Relaxed crystal structures

Ag2CdSiTe3Se (Cm), relaxed in HSE06:
{"group": "Cm", "cell": {"a": 8.697, "b": 8.817, "c": 7.608, "beta": 124.13}, "sites": [["Ag", "4b", 0, 0.2366, 0], ["Cd", "2a", 0.4957, 0, 0.4845], ["Si", "2a", 0.0074, 0, 0.4799], ["Te", "2a", 0.6554, 0, 0.2386], ["Te", "4b", 0.1171, 0.2261, 0.7253], ["Se", "2a", 0.1138, 0, 0.2631]]}

Ag2BeSiSe4 (I-4), relaxed in HSE06:
{"group": "I-4", "cell": {"a": 5.907, "c": 10.28}, "sites": [["Ag", "2a", 0, 0, 0], ["Ag", "2c", 0, 0.5, 0.25], ["Be", "2b", 0, 0, 0.5], ["Si", "2d", 0, 0.5, 0.75], ["Se", "8g", 0.193, 0.2485, 0.6219]]}

Cu2CdSiTe2S2 (Fmm2), relaxed in HSE06:
{"group": "Fmm2", "cell": {"a": 8.335, "b": 8.183, "c": 11.091}, "sites": [["Cd", "4a", 0, 0, 0], ["Si", "4a", 0, 0, 0.4994], ["Cu", "8b", 0.25, 0.25, 0.2877], ["Te", "8d", 0.271, 0, 0.1447], ["S", "8c", 0, 0.286, 0.8847]]}
